Relaxed structures from a DFT study of an adlayer of atomic Si on Si-terminated CoSi2(111)

They can include metastable forms and reference structures, such as a clean host or a free molecule. Learned potentials proposed many of the starting structures, and made any amorphous part.

A slab (Co36Si78), relaxed in rev-vdW-DF2 with the first 54 atoms held:
114
Lattice="11.3475 0 0 -5.6737 9.8272 0 0 0 27.5" pbc="T T F"
Si 0 2.184 6
Si 3.783 2.184 6
Si 7.565 2.184 6
Si -1.891 5.46 6
Si 1.891 5.46 6
Si 5.674 5.46 6
Si -3.782 8.735 6
Si 0 8.735 6
Si 3.783 8.735 6
Co 1.891 1.092 6.772
Co 5.674 1.092 6.772
Co 9.456 1.092 6.772
Co 0 4.368 6.772
Co 3.783 4.368 6.772
Co 7.565 4.368 6.772
Co -1.891 7.643 6.772
Co 1.891 7.643 6.772
Co 5.674 7.643 6.772
Si 0 0 7.544
Si 3.783 0 7.544
Si 7.565 0 7.544
Si -1.891 3.276 7.544
Si 1.891 3.276 7.544
Si 5.674 3.276 7.544
Si -3.783 6.552 7.544
Si 0 6.552 7.544
Si 3.783 6.552 7.544
Si 1.891 1.092 9.088
Si 5.674 1.092 9.088
Si 9.456 1.092 9.088
Si 0 4.368 9.088
Si 3.783 4.368 9.088
Si 7.565 4.368 9.088
Si -1.891 7.643 9.088
Si 1.891 7.643 9.088
Si 5.674 7.643 9.088
Co 0 0 9.861
Co 3.783 0 9.861
Co 7.565 0 9.861
Co -1.891 3.276 9.861
Co 1.891 3.276 9.861
Co 5.674 3.276 9.861
Co -3.783 6.552 9.861
Co 0 6.552 9.861
Co 3.783 6.552 9.861
Si 0 2.184 10.633
Si 3.783 2.184 10.633
Si 7.565 2.184 10.633
Si -1.891 5.46 10.633
Si 1.891 5.46 10.633
Si 5.674 5.46 10.633
Si -3.782 8.735 10.633
Si 0 8.735 10.633
Si 3.783 8.735 10.633
Si -0.011 0.027 12.193
Si 1.919 3.258 12.188
Si 5.691 3.26 12.183
Si 9.459 3.265 12.182
Si -3.754 6.543 12.186
Si 0.025 6.552 12.178
Si 3.792 6.551 12.18
Si -1.875 9.816 12.181
Si 1.9 9.822 12.18
Co 7.57 2.167 12.947
Co -1.849 5.445 12.946
Co 1.907 5.446 12.928
Co 5.689 5.459 12.925
Co -3.795 8.747 12.914
Co 3.778 8.731 12.949
Co 0.001 2.221 12.976
Co 3.814 2.153 12.975
Co 0.018 8.734 12.951
Si 1.886 1.1 13.714
Si 9.461 1.092 13.731
Si 3.81 4.348 13.683
Si 7.584 4.362 13.694
Si 1.89 7.642 13.743
Si 5.665 7.644 13.716
Si -1.897 7.651 13.661
Si 5.702 1.074 13.779
Si 0.019 4.391 13.787
Si 7.58 2.197 15.238
Si 1.958 5.45 15.166
Si 5.706 5.464 15.212
Si -3.855 8.752 15.202
Si 3.835 2.107 15.282
Si -0.014 2.256 15.292
Si -1.865 5.473 15.252
Si -0.012 8.725 15.25
Si 3.757 8.734 15.25
Co -1.994 7.677 15.922
Co 1.851 1.103 16.02
Co 3.831 4.315 15.984
Co 7.597 4.407 16.009
Co 9.476 1.09 16.059
Co 1.892 7.57 16.115
Co 5.636 7.645 16.051
Co 5.738 1.034 16.187
Co 0.097 4.517 16.215
Si 1.947 3.23 16.654
Si 5.715 3.314 16.705
Si 3.833 6.487 16.679
Si 7.531 6.589 16.655
Si -2.003 9.801 16.738
Si 5.682 9.807 16.689
Si -1.854 3.311 16.79
Si 1.976 9.786 16.812
Si -0.245 6.742 16.87
Si 1.709 5.64 17.881
Si 6.601 1.799 18.37
Si 7.658 4.039 18.392
Si 9.082 1.49 18.471
Si 1.226 7.992 18.481
Si -0.469 9.804 18.51

A slab (Co36Si81), relaxed in rev-vdW-DF2 with the first 54 atoms held:
117
Lattice="11.3475 0 0 -5.6737 9.8272 0 0 0 27.5" pbc="T T F"
Si 0 2.184 6
Si 3.783 2.184 6
Si 7.565 2.184 6
Si -1.891 5.46 6
Si 1.891 5.46 6
Si 5.674 5.46 6
Si -3.782 8.735 6
Si 0 8.735 6
Si 3.783 8.735 6
Co 1.891 1.092 6.772
Co 5.674 1.092 6.772
Co 9.456 1.092 6.772
Co 0 4.368 6.772
Co 3.783 4.368 6.772
Co 7.565 4.368 6.772
Co -1.891 7.643 6.772
Co 1.891 7.643 6.772
Co 5.674 7.643 6.772
Si 0 0 7.544
Si 3.783 0 7.544
Si 7.565 0 7.544
Si -1.891 3.276 7.544
Si 1.891 3.276 7.544
Si 5.674 3.276 7.544
Si -3.783 6.552 7.544
Si 0 6.552 7.544
Si 3.783 6.552 7.544
Si 1.891 1.092 9.088
Si 5.674 1.092 9.088
Si 9.456 1.092 9.088
Si 0 4.368 9.088
Si 3.783 4.368 9.088
Si 7.565 4.368 9.088
Si -1.891 7.643 9.088
Si 1.891 7.643 9.088
Si 5.674 7.643 9.088
Co 0 0 9.861
Co 3.783 0 9.861
Co 7.565 0 9.861
Co -1.891 3.276 9.861
Co 1.891 3.276 9.861
Co 5.674 3.276 9.861
Co -3.783 6.552 9.861
Co 0 6.552 9.861
Co 3.783 6.552 9.861
Si 0 2.184 10.633
Si 3.783 2.184 10.633
Si 7.565 2.184 10.633
Si -1.891 5.46 10.633
Si 1.891 5.46 10.633
Si 5.674 5.46 10.633
Si -3.782 8.735 10.633
Si 0 8.735 10.633
Si 3.783 8.735 10.633
Si 0.026 0 12.167
Si 7.553 0.007 12.185
Si 1.938 3.249 12.178
Si 5.701 3.273 12.178
Si 9.45 3.283 12.186
Si -3.745 6.53 12.183
Si 3.795 6.529 12.167
Si -0.009 6.553 12.186
Si -1.876 9.805 12.178
Co 0.022 2.22 12.938
Co 1.871 5.423 12.938
Co 5.712 5.449 12.94
Co -3.754 8.708 12.94
Co 3.788 8.732 12.898
Co 3.847 2.146 12.958
Co 7.548 2.191 12.982
Co -1.875 5.45 13.021
Co -0.014 8.746 12.982
Si 1.908 1.081 13.624
Si 9.47 1.098 13.638
Si 3.801 4.358 13.624
Si 1.893 7.628 13.638
Si 5.684 7.637 13.663
Si 5.7 1.077 13.841
Si -0.014 4.375 13.812
Si 7.574 4.372 13.803
Si -1.89 7.634 13.803
Si -0.037 2.227 15.241
Si 1.835 5.47 15.241
Si 3.806 8.722 15.164
Si 3.882 2.126 15.287
Si 7.559 2.219 15.293
Si 5.715 5.46 15.265
Si -3.762 8.699 15.265
Si -0.033 8.723 15.293
Si -1.893 5.46 15.358
Co 1.89 1.085 15.875
Co 9.473 1.073 15.919
Co 3.788 4.372 15.875
Co 1.915 7.638 15.919
Co 5.648 7.658 15.967
Co 7.546 4.369 16.169
Co -1.902 7.659 16.169
Co 5.692 1.081 16.308
Co -0.018 4.378 16.256
Si 1.931 3.253 16.508
Si 1.962 9.786 16.556
Si -0.001 0.035 16.679
Si 3.751 6.534 16.679
Si 3.681 0.047 16.933
Si 9.424 3.236 16.876
Si 5.582 3.34 16.933
Si 0.018 6.599 16.876
Si 7.52 6.577 16.901
Si 9.183 1.14 18.244
Si 1.796 1.245 18.224
Si 3.603 4.373 18.224
Si 1.713 7.855 18.244
Si 5.622 7.673 18.264
Si 6.787 0.449 18.724
Si 1.2 3.675 18.709
Si 11.22 0.101 19.176
Si 3.632 6.611 19.176

A slab (Co36Si81), relaxed in rev-vdW-DF2 with the first 54 atoms held:
117
Lattice="11.3475 0 0 -5.6737 9.8272 0 0 0 27.5" pbc="T T F"
Si 0 2.184 6
Si 3.783 2.184 6
Si 7.565 2.184 6
Si -1.891 5.46 6
Si 1.891 5.46 6
Si 5.674 5.46 6
Si -3.782 8.735 6
Si 0 8.735 6
Si 3.783 8.735 6
Co 1.891 1.092 6.772
Co 5.674 1.092 6.772
Co 9.456 1.092 6.772
Co 0 4.368 6.772
Co 3.783 4.368 6.772
Co 7.565 4.368 6.772
Co -1.891 7.643 6.772
Co 1.891 7.643 6.772
Co 5.674 7.643 6.772
Si 0 0 7.544
Si 3.783 0 7.544
Si 7.565 0 7.544
Si -1.891 3.276 7.544
Si 1.891 3.276 7.544
Si 5.674 3.276 7.544
Si -3.783 6.552 7.544
Si 0 6.552 7.544
Si 3.783 6.552 7.544
Si 1.891 1.092 9.088
Si 5.674 1.092 9.088
Si 9.456 1.092 9.088
Si 0 4.368 9.088
Si 3.783 4.368 9.088
Si 7.565 4.368 9.088
Si -1.891 7.643 9.088
Si 1.891 7.643 9.088
Si 5.674 7.643 9.088
Co 0 0 9.861
Co 3.783 0 9.861
Co 7.565 0 9.861
Co -1.891 3.276 9.861
Co 1.891 3.276 9.861
Co 5.674 3.276 9.861
Co -3.783 6.552 9.861
Co 0 6.552 9.861
Co 3.783 6.552 9.861
Si 0 2.184 10.633
Si 3.783 2.184 10.633
Si 7.565 2.184 10.633
Si -1.891 5.46 10.633
Si 1.891 5.46 10.633
Si 5.674 5.46 10.633
Si -3.782 8.735 10.633
Si 0 8.735 10.633
Si 3.783 8.735 10.633
Si 0.02 0.013 12.182
Si 3.784 0.013 12.184
Si 7.576 0.003 12.174
Si -1.87 3.265 12.183
Si 1.901 3.266 12.175
Si 5.673 3.264 12.186
Si -3.773 6.535 12.196
Si 0.008 6.528 12.184
Si 3.795 6.526 12.184
Co 7.575 2.188 12.935
Co -3.772 8.745 12.931
Co 0.001 8.731 12.906
Co 3.8 8.731 12.905
Co 0.026 2.188 12.979
Co 3.776 2.187 12.979
Co -1.873 5.435 12.968
Co 1.899 5.438 12.956
Co 5.676 5.434 12.966
Si 5.682 1.089 13.699
Si 9.463 1.09 13.701
Si 7.573 4.36 13.742
Si -1.886 7.635 13.684
Si 5.682 7.636 13.68
Si 1.897 7.651 13.66
Si 1.898 1.081 13.782
Si 0.01 4.362 13.781
Si 3.783 4.364 13.777
Si 7.568 2.176 15.227
Si 1.892 5.498 15.229
Si -3.781 8.708 15.211
Si 0 8.763 15.182
Si 3.789 8.761 15.18
Si -0.017 2.187 15.274
Si 3.804 2.188 15.274
Si -1.891 5.412 15.28
Si 5.674 5.411 15.278
Co 5.676 1.082 16.013
Co 9.459 1.08 16.015
Co -1.872 7.62 15.985
Co 5.657 7.616 15.981
Co 1.894 7.711 15.981
Co 7.564 4.346 16.067
Co 1.892 1.05 16.188
Co 0.043 4.375 16.215
Co 3.738 4.377 16.213
Si 1.891 3.256 16.623
Si 0.001 6.639 16.605
Si 3.783 6.639 16.605
Si 7.566 0.05 16.68
Si -1.818 9.768 16.725
Si 5.603 9.763 16.729
Si 5.714 3.227 16.789
Si 9.412 3.227 16.79
Si 7.566 6.54 16.784
Si 1.887 7.63 18.326
Si -3.782 9.666 18.273
Si -2.246 7.74 18.39
Si 6.022 7.741 18.386
Si -0.255 3.314 18.536
Si 4.025 3.315 18.533
Si 0.668 5.418 18.472
Si 3.103 5.418 18.471
Si 1.886 2.078 18.701

A slab (Co36Si81), relaxed in rev-vdW-DF2 with the first 54 atoms held:
117
Lattice="11.3475 0 0 -5.6737 9.8272 0 0 0 27.5" pbc="T T F"
Si 0 2.184 6
Si 3.783 2.184 6
Si 7.565 2.184 6
Si -1.891 5.46 6
Si 1.891 5.46 6
Si 5.674 5.46 6
Si -3.782 8.735 6
Si 0 8.735 6
Si 3.783 8.735 6
Co 1.891 1.092 6.772
Co 5.674 1.092 6.772
Co 9.456 1.092 6.772
Co 0 4.368 6.772
Co 3.783 4.368 6.772
Co 7.565 4.368 6.772
Co -1.891 7.643 6.772
Co 1.891 7.643 6.772
Co 5.674 7.643 6.772
Si 0 0 7.544
Si 3.783 0 7.544
Si 7.565 0 7.544
Si -1.891 3.276 7.544
Si 1.891 3.276 7.544
Si 5.674 3.276 7.544
Si -3.783 6.552 7.544
Si 0 6.552 7.544
Si 3.783 6.552 7.544
Si 1.891 1.092 9.088
Si 5.674 1.092 9.088
Si 9.456 1.092 9.088
Si 0 4.368 9.088
Si 3.783 4.368 9.088
Si 7.565 4.368 9.088
Si -1.891 7.643 9.088
Si 1.891 7.643 9.088
Si 5.674 7.643 9.088
Co 0 0 9.861
Co 3.783 0 9.861
Co 7.565 0 9.861
Co -1.891 3.276 9.861
Co 1.891 3.276 9.861
Co 5.674 3.276 9.861
Co -3.783 6.552 9.861
Co 0 6.552 9.861
Co 3.783 6.552 9.861
Si 0 2.184 10.633
Si 3.783 2.184 10.633
Si 7.565 2.184 10.633
Si -1.891 5.46 10.633
Si 1.891 5.46 10.633
Si 5.674 5.46 10.633
Si -3.782 8.735 10.633
Si 0 8.735 10.633
Si 3.783 8.735 10.633
Si 0.022 0.013 12.176
Si 3.805 0.008 12.183
Si 7.565 0.004 12.175
Si -1.87 3.268 12.182
Si 1.907 3.275 12.179
Si 5.672 3.261 12.185
Si -3.766 6.53 12.193
Si 0.007 6.528 12.19
Si 3.793 6.524 12.176
Co 7.57 2.193 12.937
Co -3.757 8.749 12.915
Co 0.009 8.72 12.94
Co 3.787 8.732 12.889
Co 0.029 2.188 12.972
Co 3.781 2.179 12.979
Co -1.878 5.433 12.978
Co 1.901 5.449 12.972
Co 5.677 5.428 12.963
Si 5.685 7.643 13.613
Si 5.682 1.085 13.713
Si 9.458 1.089 13.672
Si -1.888 7.627 13.705
Si 1.903 7.65 13.701
Si 1.901 1.081 13.773
Si 0.008 4.368 13.778
Si 3.782 4.36 13.775
Si 7.575 4.358 13.759
Si 3.798 8.755 15.145
Si 7.562 2.175 15.234
Si -3.758 8.722 15.192
Si 0.014 8.733 15.224
Si -0.018 2.195 15.258
Si 3.806 2.181 15.275
Si -1.885 5.412 15.305
Si 5.69 5.382 15.273
Si 1.882 5.5 15.252
Co 5.704 7.604 15.87
Co 5.675 1.069 16.029
Co 9.453 1.079 15.964
Co -1.903 7.612 16.029
Co 1.932 7.706 16.043
Co 7.563 4.339 16.101
Co 1.895 1.042 16.185
Co 0.047 4.376 16.19
Co 3.742 4.377 16.2
Si 3.834 6.614 16.542
Si 1.893 3.25 16.596
Si 5.604 9.781 16.632
Si 7.583 0.043 16.685
Si -0.003 6.656 16.668
Si -1.824 9.779 16.735
Si 5.697 3.215 16.821
Si 9.416 3.203 16.799
Si 7.508 6.514 16.848
Si 5.733 7.87 18.221
Si -3.844 9.632 18.272
Si -0.191 3.351 18.445
Si -2.21 7.756 18.392
Si 3.981 3.38 18.533
Si 2.985 5.442 18.514
Si 0.592 5.503 18.551
Si 3.227 7.804 18.625
Si 1.893 2.058 18.658

A slab (Co36Si81), relaxed in rev-vdW-DF2 with the first 54 atoms held:
117
Lattice="11.3475 0 0 -5.6737 9.8272 0 0 0 27.5" pbc="T T F"
Si 0 2.184 6
Si 3.783 2.184 6
Si 7.565 2.184 6
Si -1.891 5.46 6
Si 1.891 5.46 6
Si 5.674 5.46 6
Si -3.782 8.735 6
Si 0 8.735 6
Si 3.783 8.735 6
Co 1.891 1.092 6.772
Co 5.674 1.092 6.772
Co 9.456 1.092 6.772
Co 0 4.368 6.772
Co 3.783 4.368 6.772
Co 7.565 4.368 6.772
Co -1.891 7.643 6.772
Co 1.891 7.643 6.772
Co 5.674 7.643 6.772
Si 0 0 7.544
Si 3.783 0 7.544
Si 7.565 0 7.544
Si -1.891 3.276 7.544
Si 1.891 3.276 7.544
Si 5.674 3.276 7.544
Si -3.783 6.552 7.544
Si 0 6.552 7.544
Si 3.783 6.552 7.544
Si 1.891 1.092 9.088
Si 5.674 1.092 9.088
Si 9.456 1.092 9.088
Si 0 4.368 9.088
Si 3.783 4.368 9.088
Si 7.565 4.368 9.088
Si -1.891 7.643 9.088
Si 1.891 7.643 9.088
Si 5.674 7.643 9.088
Co 0 0 9.861
Co 3.783 0 9.861
Co 7.565 0 9.861
Co -1.891 3.276 9.861
Co 1.891 3.276 9.861
Co 5.674 3.276 9.861
Co -3.783 6.552 9.861
Co 0 6.552 9.861
Co 3.783 6.552 9.861
Si 0 2.184 10.633
Si 3.783 2.184 10.633
Si 7.565 2.184 10.633
Si -1.891 5.46 10.633
Si 1.891 5.46 10.633
Si 5.674 5.46 10.633
Si -3.782 8.735 10.633
Si 0 8.735 10.633
Si 3.783 8.735 10.633
Si 0.021 0.011 12.177
Si 3.775 0.011 12.179
Si -1.872 3.268 12.183
Si 1.895 3.259 12.177
Si 5.665 3.268 12.184
Si -0.006 6.526 12.183
Si 3.802 6.525 12.184
Si 7.571 6.533 12.194
Si 1.898 9.826 12.168
Co 7.57 2.184 12.909
Co 1.896 5.431 12.945
Co -3.777 8.744 12.931
Co -0.011 8.737 12.911
Co 3.803 8.738 12.912
Co 0.017 2.183 12.986
Co 3.772 2.183 12.984
Co -1.889 5.429 12.99
Co 5.683 5.428 12.991
Si 1.892 7.647 13.611
Si 5.67 1.094 13.705
Si 9.463 1.094 13.708
Si -1.897 7.635 13.683
Si 5.682 7.636 13.682
Si 1.891 1.078 13.775
Si 0.004 4.364 13.783
Si 3.78 4.365 13.781
Si 7.569 4.357 13.778
Si 7.561 2.16 15.131
Si 1.885 5.505 15.221
Si -3.788 8.716 15.213
Si -0.029 8.765 15.187
Si 3.8 8.765 15.187
Si -0.024 2.178 15.278
Si 3.797 2.179 15.275
Si -1.899 5.42 15.311
Si 5.672 5.419 15.312
Co 1.885 7.686 15.866
Co 5.713 1.114 16.05
Co -1.897 7.632 15.987
Co 5.666 7.63 15.985
Co 9.406 1.112 16.055
Co 1.886 1.059 16.173
Co 7.559 4.259 16.153
Co 0.062 4.397 16.193
Co 3.709 4.396 16.192
Si 1.884 3.257 16.635
Si 0.001 6.681 16.629
Si 3.767 6.683 16.632
Si 1.886 9.751 16.62
Si -1.821 9.782 16.729
Si 5.594 9.778 16.732
Si -1.826 3.261 16.803
Si 5.596 3.261 16.807
Si 7.558 6.526 16.794
Si 7.56 2.106 17.905
Si -3.79 9.678 18.262
Si -2.25 7.744 18.395
Si 6.013 7.743 18.391
Si -0.161 3.443 18.529
Si 3.923 3.439 18.527
Si 0.678 5.571 18.514
Si 3.089 5.569 18.512
Si 1.881 2.097 18.718

A slab (Co36Si84), relaxed in rev-vdW-DF2 with the first 54 atoms held:
120
Lattice="11.3475 0 0 -5.6737 9.8272 0 0 0 27.5" pbc="T T F"
Si 0 2.184 6
Si 3.783 2.184 6
Si 7.565 2.184 6
Si -1.891 5.46 6
Si 1.891 5.46 6
Si 5.674 5.46 6
Si -3.782 8.735 6
Si 0 8.735 6
Si 3.783 8.735 6
Co 1.891 1.092 6.772
Co 5.674 1.092 6.772
Co 9.456 1.092 6.772
Co 0 4.368 6.772
Co 3.783 4.368 6.772
Co 7.565 4.368 6.772
Co -1.891 7.643 6.772
Co 1.891 7.643 6.772
Co 5.674 7.643 6.772
Si 0 0 7.544
Si 3.783 0 7.544
Si 7.565 0 7.544
Si -1.891 3.276 7.544
Si 1.891 3.276 7.544
Si 5.674 3.276 7.544
Si -3.783 6.552 7.544
Si 0 6.552 7.544
Si 3.783 6.552 7.544
Si 1.891 1.092 9.088
Si 5.674 1.092 9.088
Si 9.456 1.092 9.088
Si 0 4.368 9.088
Si 3.783 4.368 9.088
Si 7.565 4.368 9.088
Si -1.891 7.643 9.088
Si 1.891 7.643 9.088
Si 5.674 7.643 9.088
Co 0 0 9.861
Co 3.783 0 9.861
Co 7.565 0 9.861
Co -1.891 3.276 9.861
Co 1.891 3.276 9.861
Co 5.674 3.276 9.861
Co -3.783 6.552 9.861
Co 0 6.552 9.861
Co 3.783 6.552 9.861
Si 0 2.184 10.633
Si 3.783 2.184 10.633
Si 7.565 2.184 10.633
Si -1.891 5.46 10.633
Si 1.891 5.46 10.633
Si 5.674 5.46 10.633
Si -3.782 8.735 10.633
Si 0 8.735 10.633
Si 3.783 8.735 10.633
Si -1.871 3.298 12.186
Si 1.909 3.266 12.171
Si 5.698 3.271 12.179
Si -3.763 6.537 12.184
Si 0.015 6.535 12.187
Si 3.812 6.53 12.181
Si -5.64 9.806 12.184
Si -1.874 9.808 12.182
Si 1.895 9.818 12.179
Co 0.011 2.183 12.933
Co 3.799 2.17 12.919
Co 7.593 2.198 12.944
Co 1.91 5.443 12.943
Co 3.79 8.725 12.936
Co 5.71 5.437 12.952
Co -1.887 5.483 12.989
Co -3.736 8.704 12.97
Co -0.005 8.711 12.974
Si 1.899 1.086 13.671
Si 5.697 1.093 13.67
Si 9.468 1.088 13.696
Si 0.003 4.373 13.715
Si 3.803 4.365 13.694
Si 1.898 7.624 13.705
Si 5.685 7.625 13.686
Si 7.589 4.371 13.798
Si -1.874 7.629 13.844
Si -0.023 2.197 15.239
Si 3.817 2.217 15.198
Si 1.892 5.45 15.248
Si 3.778 8.722 15.222
Si 7.611 2.203 15.251
Si 5.719 5.434 15.271
Si -1.883 5.477 15.323
Si -3.761 8.675 15.272
Si 0.028 8.705 15.274
Co 1.884 1.104 15.967
Co 5.697 1.134 15.961
Co 9.475 1.063 16.02
Co 0.017 4.364 16.029
Co 3.79 4.35 16.015
Co 1.912 7.615 16.035
Co 5.656 7.651 15.984
Co 7.591 4.351 16.156
Co -1.864 7.633 16.313
Si 3.787 0.053 16.549
Si 1.891 9.808 16.749
Si 1.89 3.251 16.76
Si 3.802 6.531 16.762
Si -5.652 9.808 16.761
Si 9.463 3.248 16.945
Si 7.533 6.533 16.913
Si 5.721 3.26 16.968
Si 0.039 6.521 16.997
Si 5.572 0.88 18.239
Si 2.008 0.841 18.295
Si 9.512 1.056 18.305
Si 3.837 4.229 18.297
Si 0.048 4.262 18.318
Si 1.94 7.543 18.337
Si 5.709 7.547 18.294
Si -1.86 8.92 18.731
Si 1.98 3.051 19.289
Si 3.86 6.393 19.347
Si 5.717 9.727 19.342
Si 1.869 9.807 19.292

A slab (Co36Si84), relaxed in rev-vdW-DF2 with the first 54 atoms held:
120
Lattice="11.3475 0 0 -5.6737 9.8272 0 0 0 27.5" pbc="T T F"
Si 0 2.184 6
Si 3.783 2.184 6
Si 7.565 2.184 6
Si -1.891 5.46 6
Si 1.891 5.46 6
Si 5.674 5.46 6
Si -3.782 8.735 6
Si 0 8.735 6
Si 3.783 8.735 6
Co 1.891 1.092 6.772
Co 5.674 1.092 6.772
Co 9.456 1.092 6.772
Co 0 4.368 6.772
Co 3.783 4.368 6.772
Co 7.565 4.368 6.772
Co -1.891 7.643 6.772
Co 1.891 7.643 6.772
Co 5.674 7.643 6.772
Si 0 0 7.544
Si 3.783 0 7.544
Si 7.565 0 7.544
Si -1.891 3.276 7.544
Si 1.891 3.276 7.544
Si 5.674 3.276 7.544
Si -3.783 6.552 7.544
Si 0 6.552 7.544
Si 3.783 6.552 7.544
Si 1.891 1.092 9.088
Si 5.674 1.092 9.088
Si 9.456 1.092 9.088
Si 0 4.368 9.088
Si 3.783 4.368 9.088
Si 7.565 4.368 9.088
Si -1.891 7.643 9.088
Si 1.891 7.643 9.088
Si 5.674 7.643 9.088
Co 0 0 9.861
Co 3.783 0 9.861
Co 7.565 0 9.861
Co -1.891 3.276 9.861
Co 1.891 3.276 9.861
Co 5.674 3.276 9.861
Co -3.783 6.552 9.861
Co 0 6.552 9.861
Co 3.783 6.552 9.861
Si 0 2.184 10.633
Si 3.783 2.184 10.633
Si 7.565 2.184 10.633
Si -1.891 5.46 10.633
Si 1.891 5.46 10.633
Si 5.674 5.46 10.633
Si -3.782 8.735 10.633
Si 0 8.735 10.633
Si 3.783 8.735 10.633
Si 1.91 3.247 12.18
Si 5.683 3.246 12.189
Si 9.47 3.247 12.183
Si -3.77 6.561 12.182
Si 0.01 6.559 12.173
Si 3.804 6.551 12.17
Si -5.659 9.816 12.181
Si -1.879 9.816 12.175
Si 1.909 9.818 12.178
Co -1.879 5.452 12.921
Co 1.909 5.457 12.909
Co 5.687 5.455 12.932
Co 3.802 8.735 12.947
Co 3.789 2.141 12.99
Co 0.027 2.15 12.977
Co 7.576 2.156 12.983
Co -3.771 8.754 12.966
Co 0.006 8.75 12.956
Si 0.014 4.373 13.644
Si 3.791 4.365 13.665
Si 7.573 4.365 13.675
Si -1.887 7.626 13.712
Si 1.904 7.634 13.666
Si 5.687 7.63 13.719
Si 1.902 1.085 13.814
Si 5.688 1.094 13.794
Si 9.466 1.083 13.755
Si -1.912 5.46 15.224
Si 1.91 5.456 15.206
Si 5.673 5.457 15.243
Si 0.024 8.738 15.227
Si 3.805 8.73 15.234
Si 7.559 2.121 15.304
Si 0.025 2.163 15.27
Si 3.781 2.157 15.281
Si -3.785 8.733 15.257
Co 0.004 4.354 15.922
Co 3.782 4.309 15.962
Co 7.564 4.295 15.966
Co -1.924 7.593 16.046
Co 1.913 7.628 15.95
Co 5.685 7.625 16.04
Co 9.486 1.079 16.133
Co 5.655 1.088 16.224
Co 1.887 1.114 16.302
Si -1.87 9.735 16.62
Si 0.024 6.575 16.686
Si 5.67 9.742 16.71
Si 1.954 9.758 16.718
Si -1.861 3.312 16.751
Si 5.668 3.33 16.795
Si 1.868 3.375 16.801
Si 7.533 6.53 16.831
Si 3.772 6.577 16.77
Si 3.654 4.709 18.245
Si -0.106 4.798 18.239
Si 7.482 4.61 18.272
Si 9.896 1.433 18.409
Si -1.63 7.987 18.425
Si 0.372 9.519 18.399
Si 1.034 1.704 18.51
Si 5.042 1.728 18.643
Si 2.978 0.483 18.758
Si -1.941 3.666 19.305
Si 1.72 3.872 19.403
Si 5.532 3.9 19.471

A slab (Co36Si84), relaxed in rev-vdW-DF2 with the first 54 atoms held:
120
Lattice="11.3475 0 0 -5.6737 9.8272 0 0 0 27.5" pbc="T T F"
Si 0 2.184 6
Si 3.783 2.184 6
Si 7.565 2.184 6
Si -1.891 5.46 6
Si 1.891 5.46 6
Si 5.674 5.46 6
Si -3.782 8.735 6
Si 0 8.735 6
Si 3.783 8.735 6
Co 1.891 1.092 6.772
Co 5.674 1.092 6.772
Co 9.456 1.092 6.772
Co 0 4.368 6.772
Co 3.783 4.368 6.772
Co 7.565 4.368 6.772
Co -1.891 7.643 6.772
Co 1.891 7.643 6.772
Co 5.674 7.643 6.772
Si 0 0 7.544
Si 3.783 0 7.544
Si 7.565 0 7.544
Si -1.891 3.276 7.544
Si 1.891 3.276 7.544
Si 5.674 3.276 7.544
Si -3.783 6.552 7.544
Si 0 6.552 7.544
Si 3.783 6.552 7.544
Si 1.891 1.092 9.088
Si 5.674 1.092 9.088
Si 9.456 1.092 9.088
Si 0 4.368 9.088
Si 3.783 4.368 9.088
Si 7.565 4.368 9.088
Si -1.891 7.643 9.088
Si 1.891 7.643 9.088
Si 5.674 7.643 9.088
Co 0 0 9.861
Co 3.783 0 9.861
Co 7.565 0 9.861
Co -1.891 3.276 9.861
Co 1.891 3.276 9.861
Co 5.674 3.276 9.861
Co -3.783 6.552 9.861
Co 0 6.552 9.861
Co 3.783 6.552 9.861
Si 0 2.184 10.633
Si 3.783 2.184 10.633
Si 7.565 2.184 10.633
Si -1.891 5.46 10.633
Si 1.891 5.46 10.633
Si 5.674 5.46 10.633
Si -3.782 8.735 10.633
Si 0 8.735 10.633
Si 3.783 8.735 10.633
Si 3.794 0 12.181
Si -1.874 3.267 12.18
Si 1.908 3.268 12.181
Si 5.692 3.264 12.183
Si -3.769 6.537 12.19
Si 0.01 6.535 12.183
Si 3.804 6.536 12.188
Si -5.659 9.814 12.176
Si 1.905 9.826 12.184
Co 0.019 2.17 12.924
Co 7.582 2.196 12.95
Co 1.912 5.447 12.945
Co -3.772 8.732 12.949
Co 0.012 8.721 12.948
Co 3.795 8.725 12.941
Co 3.795 2.196 12.952
Co -1.885 5.44 12.956
Co 5.689 5.432 12.955
Si 1.906 1.091 13.721
Si 5.687 1.091 13.7
Si 9.468 1.089 13.712
Si 0.015 4.356 13.712
Si -1.886 7.627 13.712
Si 1.906 7.627 13.719
Si 5.683 7.623 13.71
Si 3.793 4.373 13.781
Si 7.571 4.368 13.788
Si 0.003 2.185 15.22
Si 0.013 8.717 15.236
Si 3.777 8.719 15.238
Si 3.803 2.222 15.262
Si 7.567 2.203 15.258
Si -1.886 5.438 15.265
Si 1.911 5.452 15.25
Si 5.669 5.453 15.269
Si -3.774 8.703 15.254
Co 1.89 1.1 16.034
Co 5.675 1.075 15.999
Co 9.475 1.093 16.03
Co 0.029 4.322 16.02
Co -1.879 7.633 16.031
Co 1.9 7.63 16.045
Co 5.664 7.648 16.008
Co 7.565 4.367 16.133
Co 3.767 4.376 16.157
Si 0.006 6.524 16.79
Si -1.883 9.819 16.76
Si 1.89 9.823 16.757
Si 5.682 9.799 16.793
Si 5.708 3.269 16.942
Si 7.572 6.528 16.939
Si 9.412 3.295 16.957
Si 3.791 6.574 17.003
Si 1.908 3.264 17.068
Si 1.881 1.081 18.307
Si 5.664 1.135 18.285
Si 9.484 1.115 18.299
Si -0.057 4.297 18.284
Si 5.709 7.62 18.299
Si -1.903 7.655 18.318
Si 1.861 7.673 18.322
Si 3.858 4.354 18.454
Si -0.006 0.022 19.389
Si 3.78 0.058 19.363
Si 7.571 0.088 19.358
Si -0.02 6.473 19.385
